Relaxed point defects in AuAgAl2O4 (R-3m)

Each is one defect in a periodic cell, named by the atoms that it adds and removes. Nearby atoms may have rearranged, and its site needn't be the most stable one. Unless it was free, the lattice is the bulk crystal's, which may come from another functional.

One Ag vacancy (Ag11Al24Au12O48, charge -1), relaxed in r2SCAN:
95
Lattice="8.6703 5.0058 0 0 10.0116 0 0 3.3372 12.2448" pbc="T T T"
Au 1.443 2.502 -0.001
Au 7.227 7.504 -0.001
O 1.444 2.496 2.114
O 2.878 5.012 2.12
O 5.775 5.008 2.115
O 1.464 7.52 2.099
O 4.34 7.511 2.115
O 7.226 7.502 2.115
O 0 9.999 2.121
O 2.895 10.014 2.116
O 5.791 10.017 2.121
O 8.669 9.989 2.098
O 4.329 12.517 2.114
O 7.205 12.525 2.099
Al 0 3.335 3.057
Al 2.883 3.341 3.06
Al 4.328 5.842 3.06
Al 7.227 5.832 3.06
Al 1.413 5.858 3.088
Al 0 8.306 3.089
Al 2.891 8.343 3.057
Al 5.787 8.347 3.06
Al 1.444 10.837 3.061
Al 4.343 10.848 3.06
Al 7.258 10.864 3.089
Al 5.779 13.348 3.057
O 0 1.665 4.009
O 1.441 4.166 4.012
O 4.331 4.172 4.007
O 0 6.674 3.985
O 2.892 6.679 4.012
O 5.78 6.674 4.009
O 1.451 9.175 4.014
O 4.339 9.178 4.007
O 7.23 9.173 4.014
O 2.89 11.679 4.008
O 5.779 11.684 4.013
O 7.22 14.181 4.013
Ag 0 1.667 6.12
Ag 1.415 4.224 6.119
Ag 2.83 6.673 6.119
Ag 5.782 6.675 6.12
Ag 1.414 9.12 6.12
Ag 4.335 9.176 6.119
Ag 7.258 9.232 6.119
Ag 2.888 11.677 6.121
Ag 5.842 11.679 6.12
Ag 7.257 14.127 6.12
Ag 4.336 14.181 6.12
O 1.453 4.172 8.225
O 2.894 6.667 8.226
O 5.782 6.673 8.232
O 1.442 9.18 8.224
O 4.333 9.174 8.23
O 7.22 9.178 8.225
O 0.001 11.682 8.231
O 2.891 11.679 8.232
O 5.78 11.673 8.226
O 4.34 14.18 8.232
O 7.232 14.186 8.226
O 0.002 6.672 8.256
Al 0.002 5.039 9.15
Al 1.416 7.49 9.15
Al 2.893 5.003 9.181
Al 4.329 7.505 9.179
Al 7.228 7.516 9.179
Al 0.002 10.011 9.181
Al 2.885 10.005 9.179
Al 5.78 10.01 9.181
Al 1.445 12.522 9.179
Al 4.345 12.51 9.179
Al 7.258 12.495 9.15
Al 5.789 15.01 9.179
O 0.002 3.348 10.119
O 1.466 5.828 10.139
O 4.343 5.835 10.123
O 2.881 8.335 10.12
O 5.777 8.338 10.124
O 0.003 8.363 10.139
O 4.331 10.841 10.125
O 7.209 10.833 10.138
O 1.447 10.851 10.123
O 2.898 13.344 10.124
O 5.794 13.341 10.12
O 7.228 15.856 10.125
Au 4.334 5.839 12.242
Au 0.002 8.341 12.242
Au 2.888 8.342 12.242
Au 5.777 8.342 12.242
Au 8.669 8.341 12.242
Au 1.444 10.846 12.24
Au 4.335 10.846 12.242
Au 2.895 13.349 12.242
Au 5.781 13.347 12.242
Au 7.227 15.854 12.24

One Al vacancy (Ag12Al23Au12O48, charge -2, atomic moments summing to 1 μB), loosely relaxed in r2SCAN:
95
Lattice="8.6703 5.0058 0 0 10.0116 0 0 3.3372 12.2448" pbc="T T T"
O 1.444 2.503 2.104
O 2.89 5.006 2.113
O 5.78 5.009 2.11
O 1.439 7.505 2.089
O 4.334 7.512 2.114
O 7.224 7.512 2.103
O 0 10.014 2.096
O 2.889 10.012 2.11
O 5.779 10.014 2.113
O 8.669 10.017 2.085
O 4.335 12.517 2.113
O 7.23 12.514 2.093
Al 1.443 5.841 3.05
Al 0 8.34 3.047
Al 0 3.339 3.055
Al 2.892 3.34 3.061
Al 4.335 5.842 3.061
Al 7.226 5.84 3.058
Al 2.887 8.343 3.057
Al 5.778 8.346 3.062
Al 1.444 10.845 3.059
Al 4.336 10.849 3.062
Al 7.227 10.849 3.051
Al 5.784 13.349 3.057
O 0 1.664 3.998
O 1.441 4.173 3.999
O 4.338 4.174 4.008
O 0.001 6.672 3.994
O 2.885 6.677 4.003
O 5.783 6.677 4.003
O 1.437 9.176 3.996
O 4.334 9.181 4.008
O 7.23 9.179 3.999
O 2.888 11.682 4.002
O 5.786 11.683 4.004
O 7.234 14.184 3.997
Ag 0 1.67 6.132
Ag 1.444 4.17 6.145
Ag -0.001 6.679 6.129
Ag 2.888 6.678 6.145
Ag 5.785 6.673 6.131
Ag 1.442 9.177 6.13
Ag 4.33 9.178 6.147
Ag 7.228 9.175 6.145
Ag 2.886 11.679 6.132
Ag 5.783 11.683 6.145
Ag 4.341 14.184 6.147
Ag 7.229 14.183 6.13
O 1.644 9.064 8.145
O 0.001 11.919 8.145
O 7.026 14.07 8.143
O 2.906 6.649 8.249
O 0 6.664 8.23
O 5.767 6.683 8.223
O 4.365 9.173 8.249
O 2.901 11.687 8.225
O 4.305 14.178 8.25
O 1.458 4.203 8.252
O 7.214 9.209 8.253
O 5.764 11.654 8.25
Al 0.002 5.009 9.186
Al 2.893 5.006 9.191
Al 4.336 7.507 9.188
Al 7.261 7.453 9.176
Al 1.419 7.571 9.176
Al 2.825 10.006 9.177
Al 5.778 10.012 9.191
Al 1.41 12.458 9.176
Al 4.335 12.513 9.187
Al 7.254 12.579 9.175
Al 5.848 15.015 9.177
O 1.455 5.823 10.148
O 4.319 5.84 10.14
O 5.773 8.36 10.142
O 4.354 10.846 10.14
O 7.218 10.831 10.148
O 2.9 13.363 10.143
O 0.003 3.351 10.166
O 0.001 8.147 10.21
O 2.902 8.335 10.16
O 1.614 10.942 10.206
O 5.772 13.343 10.159
O 7.059 15.952 10.203
Au 0.002 3.335 12.234
Au 1.447 5.836 12.229
Au 4.333 5.84 12.23
Au 0.007 8.332 12.208
Au 2.886 8.34 12.241
Au 5.781 8.356 12.23
Au 1.446 10.834 12.209
Au 4.337 10.845 12.23
Au 7.226 10.849 12.229
Au 2.893 13.342 12.23
Au 5.778 13.362 12.24
Au 7.227 15.858 12.211

One Au vacancy (Ag12Al24Au11O48, charge -1), relaxed in r2SCAN:
95
Lattice="8.6703 5.0058 0 0 10.0116 0 0 3.3372 12.2448" pbc="T T T"
Au 1.418 7.556 0
Au 7.254 12.569 0
O 1.437 2.501 2.098
O -0.001 5.012 2.11
O 2.89 5.007 2.11
O 5.784 5.001 2.108
O 1.448 7.517 2.108
O 4.337 7.509 2.116
O 7.232 7.509 2.103
O 2.886 10.007 2.108
O 5.78 10.015 2.109
O 4.332 12.515 2.113
O 7.223 12.526 2.102
O 0 10.012 2.169
Al 2.884 3.333 3.049
Al 7.261 5.821 3.031
Al 1.444 5.85 3.05
Al 5.787 8.338 3.05
Al 0.001 8.386 3.033
Al 1.41 10.826 3.03
Al 7.227 10.856 3.049
Al -0.001 3.339 3.053
Al 4.344 5.839 3.052
Al 2.891 8.344 3.06
Al 4.327 10.845 3.051
Al 5.78 13.351 3.059
O 0.002 1.704 4.029
O 1.446 4.177 3.999
O 4.328 4.171 4.006
O -0.001 6.685 4.001
O 2.895 6.67 4.006
O 5.791 6.671 4.003
O 1.474 9.162 4.036
O 4.343 9.177 4.006
O 7.226 9.185 4
O 2.881 11.678 4.001
O 5.777 11.678 4.004
O 7.198 14.167 4.035
Ag 0 1.67 6.12
Ag 1.448 4.176 6.108
Ag 4.335 4.172 6.12
Ag 0 6.675 6.12
Ag 2.891 6.675 6.121
Ag 5.786 6.675 6.121
Ag 1.448 9.174 6.131
Ag 4.335 9.178 6.12
Ag 7.221 9.182 6.108
Ag 2.883 11.681 6.12
Ag 5.778 11.681 6.119
Ag 7.221 14.18 6.131
O 1.471 4.189 8.205
O -0.001 6.665 8.24
O 2.892 6.678 8.236
O 5.789 6.678 8.24
O 1.444 9.171 8.24
O 4.326 9.178 8.234
O 7.195 9.194 8.204
O 2.879 11.685 8.238
O 5.774 11.686 8.234
O 4.341 14.186 8.235
O 7.224 14.179 8.241
O 8.667 16.653 8.211
Al 2.889 5.005 9.181
Al 1.443 7.5 9.191
Al 4.342 7.511 9.189
Al 7.259 7.531 9.21
Al 0 10.012 9.187
Al 2.882 10.018 9.191
Al 5.778 10.012 9.18
Al 8.668 9.971 9.207
Al 1.408 12.536 9.21
Al 4.325 12.517 9.188
Al 7.225 12.506 9.19
Al 5.786 15.023 9.192
O 1.446 5.831 10.138
O 4.337 5.841 10.127
O 0 8.339 10.13
O 2.889 8.341 10.131
O 5.783 8.349 10.132
O 8.669 8.345 10.07
O 1.437 10.847 10.136
O 4.332 10.847 10.125
O 7.222 10.839 10.132
O 5.779 13.349 10.131
O 2.885 13.355 10.132
O 7.233 15.855 10.142
Au 1.413 5.788 12.24
Au 4.334 5.841 12.242
Au 0 8.344 12.242
Au 2.882 8.336 12.243
Au 5.826 8.342 12.242
Au 4.335 10.847 12.242
Au 7.252 10.801 12.24
Au 2.843 13.35 12.243
Au 5.787 13.357 12.243

One interstitial O atom (Ag12Al24Au12O49, charge -2), loosely relaxed in r2SCAN:
97
Lattice="8.6703 5.0058 0 0 10.0116 0 0 3.3372 12.2448" pbc="T T T"
Au 1.432 2.502 0.004
O 1.556 2.426 2.042
O 2.927 5.027 2.034
O 7.09 7.423 2.03
O 5.729 10.033 2.031
O 8.667 10.163 2.021
O 5.766 4.979 2.083
O 1.45 7.523 2.085
O 4.308 7.506 2.078
O 2.886 9.99 2.083
O 4.343 12.511 2.078
O 7.206 12.526 2.083
O 8.661 14.961 2.053
Al 2.878 3.334 2.963
Al 1.437 5.83 2.961
Al 4.336 5.839 3.025
Al 7.22 5.838 2.967
Al 2.885 8.337 3.031
Al 5.781 8.336 2.958
Al 1.434 10.844 2.972
Al 4.32 10.844 3.026
Al 7.223 10.833 2.956
Al 5.772 13.34 3.029
Al 8.663 13.331 3.036
Al -0.001 3.332 3.939
O 1.555 4.235 3.912
O 8.661 6.535 3.924
O 7.108 9.234 3.899
O 4.342 4.17 3.964
O 2.897 6.678 3.967
O 5.773 6.669 3.978
O 1.442 9.157 3.972
O 4.318 9.177 3.962
O 2.884 11.675 3.982
O 5.762 11.68 3.963
O 8.665 11.672 3.979
O 7.213 14.162 3.972
O 8.667 8.346 5.703
Ag 4.429 4.213 6.076
Ag 2.969 6.741 6.079
Ag 5.833 6.708 6.085
Ag 1.427 9.06 6.084
Ag 4.206 9.226 6.074
Ag 8.655 11.582 6.089
Ag 2.802 11.718 6.085
Ag 5.67 11.732 6.076
Ag 7.207 14.065 6.084
Ag 1.78 4.365 6.185
Ag 6.865 9.36 6.17
Ag 8.646 16.289 6.182
O 2.866 6.668 8.209
O 5.761 6.666 8.208
O 1.422 9.161 8.212
O 4.307 9.169 8.205
O 2.862 11.675 8.207
O 5.759 11.674 8.208
O 8.649 11.664 8.217
O 4.317 14.174 8.206
O 7.203 14.166 8.211
O 1.437 4.173 8.315
O 7.188 9.179 8.308
O 8.647 16.655 8.307
Al 2.859 4.994 9.189
Al 1.419 7.498 9.163
Al 4.31 7.497 9.151
Al 7.205 7.501 9.178
Al 2.87 10.002 9.152
Al 5.765 10 9.183
Al 8.647 10.001 9.189
Al 1.419 12.507 9.18
Al 4.315 12.503 9.151
Al 7.207 12.504 9.161
Al 5.755 15.007 9.152
Al 8.648 15.011 9.187
O 4.307 5.826 10.092
O 1.421 5.863 10.138
O 2.868 8.333 10.089
O 5.73 8.316 10.118
O 8.647 8.331 10.146
O 1.451 10.822 10.12
O 4.319 10.833 10.09
O 7.206 10.868 10.134
O 2.896 13.322 10.122
O 5.759 13.338 10.09
O 8.648 13.342 10.106
O 7.175 15.826 10.119
Au 4.316 5.832 12.212
Au 2.888 8.343 12.19
Au 5.757 8.327 12.224
Au 1.441 10.839 12.226
Au 4.324 10.838 12.212
Au 7.216 10.84 12.239
Au 2.885 13.338 12.227
Au 5.752 13.341 12.189
Au 8.659 13.347 12.225
Au 7.208 15.841 12.226
Au 8.655 18.333 12.225

One interstitial Ag atom (Ag13Al24Au12O48, charge +1), loosely relaxed in r2SCAN:
97
Lattice="8.6703 5.0058 0 0 10.0116 0 0 3.3372 12.2448" pbc="T T T"
Au 1.457 2.522 0.034
Au 7.217 7.526 0.019
Au 1.437 7.553 0.018
Au 0.278 10.04 0.049
Au 2.955 10.023 0.005
Au 5.709 9.999 0.003
Au 8.392 10.012 0.048
Au 7.22 12.506 0.034
Ag 4.337 4.973 0.758
O 1.44 2.526 2.126
O 1.454 7.516 2.117
O 4.337 7.506 2.099
O 7.22 7.514 2.111
O 0.022 10.024 2.148
O 2.897 10.039 2.081
O 5.776 10.035 2.08
O 8.653 10.022 2.145
O 7.236 12.534 2.131
O 4.338 12.552 2.118
O 2.866 5.01 2.319
O 5.809 5.01 2.319
Al 2.899 8.36 3.045
Al 5.775 8.36 3.044
Al 4.338 10.874 3.046
Al 2.872 3.354 3.142
Al 1.441 5.848 3.106
Al 7.235 5.847 3.106
Al 0.019 8.355 3.088
Al 8.657 8.357 3.087
Al 1.448 10.863 3.077
Al 7.228 10.862 3.077
Al 5.807 13.365 3.142
Al 4.339 5.85 3.26
O 0.008 6.687 4.022
O 8.668 6.69 4.019
O 1.479 9.196 3.999
O 4.338 9.206 3.954
O 7.197 9.194 3.997
O 2.892 11.682 4.007
O 5.784 11.679 4.007
O 4.339 4.138 4.13
O 1.391 4.161 4.076
O 2.893 6.744 4.061
O 5.786 6.745 4.06
O 7.287 14.172 4.078
Ag 4.333 9.202 6.03
Ag 0 1.678 6.127
Ag 2.881 6.685 6.129
Ag 5.785 6.686 6.129
Ag 1.438 9.193 6.095
Ag 7.229 9.193 6.095
Ag 2.887 11.692 6.123
Ag 5.781 11.692 6.123
Ag 8.667 11.69 6.129
Ag 1.434 4.177 6.171
Ag 4.334 14.176 6.209
Ag 7.232 14.188 6.172
O 4.326 9.238 8.095
O 2.879 6.62 8.197
O 5.774 6.619 8.194
O 1.379 9.208 8.192
O 7.274 9.209 8.192
O 2.876 11.709 8.24
O 5.781 11.706 8.241
O 8.665 11.683 8.243
O 8.66 16.691 8.239
O 1.461 4.175 8.27
O 4.328 14.173 8.291
O 7.196 14.183 8.27
Al 1.437 7.517 9.109
Al 4.327 7.506 9.064
Al 7.218 7.515 9.105
Al 2.882 10.027 9.093
Al 5.771 10.024 9.095
Al 0.009 5.014 9.192
Al 2.887 5.005 9.207
Al 1.437 12.517 9.194
Al 4.328 12.51 9.199
Al 7.22 12.516 9.195
Al 5.77 15.015 9.206
Al 8.647 15.026 9.192
O 2.927 8.361 9.896
O 5.727 8.358 9.896
O 0.018 3.348 10.133
O 4.329 5.859 10.139
O 1.439 10.845 10.138
O 4.328 10.828 10.11
O 7.218 10.841 10.144
O 8.641 13.356 10.135
O 1.452 5.861 10.157
O 2.894 13.343 10.174
O 5.765 13.338 10.173
O 7.207 15.868 10.151
Au 6.489 8.343 11.838
Au 2.193 8.393 11.849
Au 4.331 10.842 12.214
Au 4.332 15.823 12.229

One interstitial Al atom (Ag12Al25Au12O48, charge +3), loosely relaxed in r2SCAN:
97
Lattice="8.6703 5.0058 0 0 10.0116 0 0 3.3372 12.2448" pbc="T T T"
Au 2.937 5.048 0.023
Au 8.646 5.026 0.011
Au 5.776 9.949 0.008
Au 4.333 12.475 0.003
Al 5.717 6.724 1.217
O 1.422 2.52 2.085
O 2.907 5.036 2.128
O 5.767 5.137 2.118
O 1.451 7.519 2.102
O 7.106 7.457 2.126
O 2.883 10.006 2.093
O 5.768 9.985 2.11
O 8.659 10.004 2.085
O 4.336 12.541 2.084
O 7.206 12.534 2.082
O 8.641 15.038 2.118
O 4.413 7.464 2.187
Al 2.878 3.342 3.049
Al 1.446 10.856 3.048
Al 4.317 10.861 3.038
Al 7.222 10.859 3.035
Al 0.025 3.363 3.08
Al 1.427 5.853 3.058
Al 2.85 8.367 3.09
Al 5.773 13.324 3.079
Al 8.667 13.349 3.051
Al 7.28 5.813 3.233
Al 4.261 5.819 3.269
Al 5.767 8.421 3.257
O 0.01 1.706 4.014
O 4.345 4.15 4.021
O 1.453 4.191 3.999
O 2.855 6.707 4.046
O 1.418 9.198 4.003
O 4.295 9.201 4.021
O 7.25 9.189 4.006
O 2.884 11.694 3.974
O 5.771 11.665 3.973
O 8.653 11.685 3.98
O 7.201 14.162 4.012
O 5.783 6.676 4.096
Ag 1.456 4.178 6.126
Ag 0.004 6.68 6.106
Ag 1.433 9.182 6.127
Ag 4.315 9.178 6.118
Ag 7.245 9.179 6.113
Ag 0.01 11.689 6.148
Ag 2.884 11.685 6.093
Ag 5.782 11.678 6.073
Ag 7.224 14.175 6.149
Ag 2.876 6.681 6.174
Ag 5.782 6.667 6.2
Ag 4.339 14.173 6.154
O 1.456 4.169 8.242
O 0.036 6.683 8.217
O 4.329 9.14 8.189
O 1.449 9.166 8.244
O 7.248 9.153 8.191
O 2.867 11.69 8.199
O 5.798 11.701 8.159
O 5.787 6.64 8.272
O 2.902 6.662 8.272
O 0.001 11.668 8.255
O 4.344 14.189 8.258
O 7.236 14.185 8.258
Al 0.017 4.998 9.136
Al 2.891 10.004 9.127
Al 5.79 10.007 9.07
Al 4.34 12.513 9.12
Al 7.238 12.515 9.133
Al 2.896 4.995 9.199
Al 1.46 7.506 9.195
Al 4.336 7.496 9.171
Al 7.242 7.496 9.162
Al 0.013 10.003 9.194
Al 1.447 12.512 9.182
Al 5.789 14.997 9.212
O 5.792 8.356 10.05
O 4.363 10.833 9.977
O 7.222 10.834 10.017
O 8.662 8.35 10.149
O 1.458 10.845 10.141
O 2.893 13.333 10.142
O 5.787 13.307 10.148
O 1.451 5.839 10.152
O 4.346 5.825 10.176
O 0.014 8.329 10.156
O 2.92 8.356 10.16
O 7.235 15.834 10.166
Au 4.08 10.986 12.024
Au 5.801 8.129 12.09
Au 7.432 10.933 12.066
Au 1.505 5.877 12.231
Au 0.039 8.366 12.24
Au 1.387 10.866 12.238
Au 2.842 13.393 12.236
Au 7.216 15.789 12.237

One interstitial Al atom (Ag12Al25Au12O48, charge +2, atomic moments summing to 0.9 μB), loosely relaxed in r2SCAN:
97
Lattice="8.6703 5.0058 0 0 10.0116 0 0 3.3372 12.2448" pbc="T T T"
Au 2.938 5.043 0.023
Au 8.643 5.029 0.016
Au 5.781 9.943 0.001
Au 4.331 12.495 0.011
Au 7.226 12.47 0.002
Al 5.741 6.696 1.286
O 1.41 2.513 2.087
O 2.906 5.035 2.144
O 1.46 7.514 2.098
O 2.889 10.001 2.085
O 5.767 9.988 2.109
O 8.65 9.998 2.077
O 4.333 12.557 2.085
O 7.206 12.552 2.084
O 8.636 15.04 2.144
O 7.094 7.446 2.244
O 5.765 5.148 2.253
O 4.43 7.448 2.268
Al 1.444 10.849 3.048
Al 4.32 10.867 3.024
Al 7.216 10.868 3.021
Al 0.001 3.349 3.077
Al 2.866 3.344 3.051
Al 1.426 5.845 3.053
Al 0.003 8.348 3.052
Al 2.869 8.355 3.082
Al 5.77 13.354 3.083
Al 4.266 5.818 3.319
Al 7.272 5.817 3.298
Al 5.769 8.415 3.289
O 0.031 1.697 4.049
O 1.434 4.184 3.994
O 1.436 9.189 4
O 4.296 9.225 4.022
O 7.247 9.22 4.014
O 2.883 11.691 3.96
O 5.769 11.68 3.956
O 8.653 11.684 3.962
O 4.318 4.135 4.057
O 2.835 6.698 4.065
O 7.222 14.147 4.052
O 5.774 6.685 4.194
Ag 5.78 11.686 6.039
Ag 1.454 4.178 6.12
Ag 0.009 6.684 6.08
Ag 1.434 9.183 6.124
Ag 4.308 9.184 6.096
Ag 7.251 9.184 6.091
Ag 2.879 11.688 6.074
Ag 2.872 6.68 6.183
Ag 5.779 6.665 6.245
Ag 0.015 11.687 6.169
Ag 4.332 14.171 6.175
Ag 7.227 14.173 6.172
O 4.31 9.134 8.145
O 7.266 9.141 8.143
O 5.793 11.724 8.109
O 1.463 4.173 8.236
O 0.06 6.698 8.186
O 1.444 9.172 8.241
O 2.846 11.704 8.177
O 5.788 6.613 8.283
O 2.908 6.658 8.277
O 4.34 14.195 8.269
O 7.24 14.191 8.269
O 8.669 16.668 8.264
Al 5.79 10.01 9.012
Al 0.016 5.003 9.108
Al 2.892 10.01 9.107
Al 4.337 12.511 9.101
Al 7.241 12.511 9.107
Al 2.895 4.997 9.208
Al 1.465 7.51 9.191
Al 4.34 7.502 9.161
Al 7.24 7.501 9.154
Al 0.015 10.003 9.205
Al 1.443 12.516 9.182
Al 5.79 14.992 9.23
O 4.364 10.835 9.904
O 7.218 10.835 9.919
O 5.792 8.375 9.962
O 1.444 5.84 10.146
O 2.922 8.361 10.145
O 8.66 8.357 10.132
O 1.465 10.846 10.139
O 2.892 13.33 10.139
O 5.788 13.299 10.135
O 4.345 5.83 10.185
O 0.015 8.322 10.151
O 7.238 15.837 10.177
Au 5.806 8.173 12.049
Au 4.158 10.939 11.998
Au 7.374 10.896 12.015
Au 1.476 5.861 12.232
Au 0.017 8.341 12.236
Au 1.407 10.853 12.236
Au 2.858 13.376 12.232

One interstitial Au atom (Ag12Al24Au13O48, charge +1), loosely relaxed in r2SCAN:
97
Lattice="8.6703 5.0058 0 0 10.0116 0 0 3.3372 12.2448" pbc="T T T"
Au 0.027 4.966 0.03
Au 2.931 4.959 0.008
O 2.985 9.974 2.047
O 1.501 2.456 2.099
O 0.061 4.947 2.125
O 5.83 4.945 2.097
O 2.947 4.955 2.127
O 1.531 7.411 2.084
O 4.392 7.432 2.108
O 7.285 7.457 2.11
O 0.041 9.967 2.076
O 5.864 9.96 2.097
O 7.283 12.45 2.096
O 4.398 12.463 2.099
Al 0.075 8.269 2.945
Al 0.06 3.276 3.049
Al 2.952 3.276 3.041
Al 4.408 5.77 3.044
Al 7.273 5.785 3.029
Al 2.975 8.299 3.008
Al 5.847 8.287 3.032
Al 1.528 10.793 2.981
Al 4.407 10.791 3.023
Al 5.836 13.288 3.039
Al 1.499 5.772 3.054
Al 7.29 10.791 3.055
O 1.558 9.121 3.863
O 0.064 1.604 4.008
O 1.503 4.11 4.012
O 4.389 4.105 4.002
O 0.068 6.643 3.999
O 2.959 6.611 4.034
O 5.844 6.613 4.003
O 4.414 9.123 3.955
O 7.294 9.127 4.014
O 2.95 11.616 3.985
O 5.84 11.62 4.003
O 7.261 14.126 3.984
Ag 0.289 9.447 5.514
Ag 4.854 9.039 6.034
Ag 4.144 4.083 6.098
Ag 1.451 4.193 6.109
Au 2.96 6.565 6.082
Ag 5.87 6.568 6.109
Ag 0.05 6.753 6.125
Ag 7.434 9.275 6.113
Ag 5.743 11.569 6.106
Ag 2.87 11.66 6.088
Ag 8.668 6.88 6.156
Ag 6.701 14.003 6.26
Ag 2.446 9.094 6.571
O 1.448 4.16 8.205
O 5.801 6.648 8.217
O 0.001 6.681 8.236
O 2.901 6.659 8.157
O 4.351 9.151 8.216
O 7.241 9.173 8.206
O 2.881 11.644 8.215
O 0.003 11.668 8.245
O 5.778 11.661 8.214
O 4.337 14.154 8.208
O 7.222 14.162 8.3
O 1.405 9.166 8.378
Al 0.005 5 9.169
Al 2.897 4.979 9.16
Al 1.425 7.497 9.231
Al 4.363 7.492 9.169
Al 7.237 7.498 9.178
Al 5.788 9.996 9.172
Al 1.446 12.501 9.176
Al 4.333 12.49 9.166
Al 7.222 12.497 9.212
Al 5.781 14.998 9.202
Al 8.655 15.008 9.23
Al 2.887 10 9.265
O 0.01 3.339 10.107
O 1.469 5.823 10.097
O 4.33 5.824 10.092
O 2.923 8.293 10.129
O 5.8 8.327 10.105
O 4.343 10.825 10.119
O 7.227 10.823 10.115
O 2.891 13.331 10.094
O 5.756 13.319 10.132
O 7.221 15.852 10.142
O 1.446 10.864 10.16
O 8.651 13.315 10.185
Au 1.478 5.81 12.222
Au 5.808 8.307 12.224
Au 1.479 10.81 12.241
Au 4.374 10.804 12.237
Au 7.257 10.807 12.232
Au 0.033 13.322 12.209
Au 2.935 13.319 12.195
Au 5.806 13.312 12.237
Au 4.367 15.819 12.221
Au 7.258 15.819 12.237

O in place of one Ag atom (Ag11Al24Au12O49, charge -1), loosely relaxed in r2SCAN:
96
Lattice="8.6703 5.0058 0 0 10.0116 0 0 3.3372 12.2448" pbc="T T T"
Au 2.891 5.002 0.009
Au 0.001 9.999 0.008
Au 5.781 10.007 0.009
O 1.441 2.481 2.106
O 2.875 4.999 2.112
O 5.766 4.999 2.105
O 1.462 7.51 2.082
O 4.338 7.502 2.105
O 7.22 7.487 2.105
O 2.893 10.005 2.107
O 5.784 10.005 2.113
O 8.664 9.974 2.082
O 4.322 12.507 2.106
O 7.197 12.517 2.081
O 8.665 14.996 2.113
Al 8.665 8.329 3.05
Al 2.877 3.329 3.059
Al 1.409 5.846 3.079
Al 4.322 5.833 3.058
Al 7.22 5.82 3.058
Al 2.886 8.332 3.051
Al 5.784 8.335 3.057
Al 1.441 10.825 3.058
Al 4.338 10.839 3.059
Al 7.251 10.852 3.078
Al 5.774 13.338 3.051
Al 8.665 13.302 3.078
O 8.665 11.669 3.95
O 1.435 4.155 3.996
O 4.326 4.162 3.999
O 2.888 6.669 3.996
O 5.775 6.663 4
O 8.666 6.658 4
O 1.447 9.164 3.998
O 4.335 9.167 4
O 7.226 9.161 3.998
O 2.885 11.668 4.001
O 5.774 11.675 3.996
O 7.213 14.171 3.996
Ag 1.39 4.249 6.113
Ag 2.791 6.667 6.113
Ag 5.779 6.669 6.115
Ag 1.392 9.083 6.113
Ag 4.333 9.17 6.114
Ag 7.272 9.252 6.112
Ag 2.885 11.669 6.115
Ag 5.873 11.674 6.113
Ag 7.268 14.093 6.112
Ag 4.329 14.175 6.114
Ag 8.668 16.676 6.114
O 0.007 6.665 6.718
O 1.44 4.163 8.241
O 0.002 6.666 8.229
O 2.89 6.673 8.242
O 5.78 6.668 8.236
O 1.449 9.166 8.239
O 4.338 9.172 8.234
O 7.23 9.169 8.238
O 0 11.67 8.233
O 2.89 11.673 8.236
O 5.782 11.679 8.24
O 4.332 14.178 8.234
O 7.222 14.172 8.239
Al 0.001 4.961 9.189
Al 2.885 5.002 9.173
Al 1.48 7.52 9.19
Al 4.34 7.504 9.178
Al 7.224 7.498 9.176
Al 0 9.999 9.171
Al 2.894 10.008 9.177
Al 5.786 10.008 9.172
Al 1.447 12.504 9.177
Al 4.331 12.51 9.177
Al 7.192 12.527 9.189
Al 5.777 15.014 9.177
O 0 3.317 10.135
O 1.427 5.844 10.114
O 4.332 5.834 10.127
O 0.001 8.315 10.111
O 2.902 8.343 10.136
O 5.784 8.339 10.126
O 1.444 10.834 10.124
O 4.34 10.84 10.126
O 7.245 10.849 10.112
O 2.888 13.344 10.127
O 5.769 13.348 10.135
O 7.227 15.84 10.123
Au 1.437 5.832 12.238
Au 4.331 5.836 12.242
Au 5.775 8.337 12.241
Au 1.445 10.841 12.234
Au 4.337 10.841 12.241
Au 7.227 10.839 12.238
Au 2.888 13.346 12.243
Au 8.665 13.332 12.23
Au 7.227 15.843 12.232
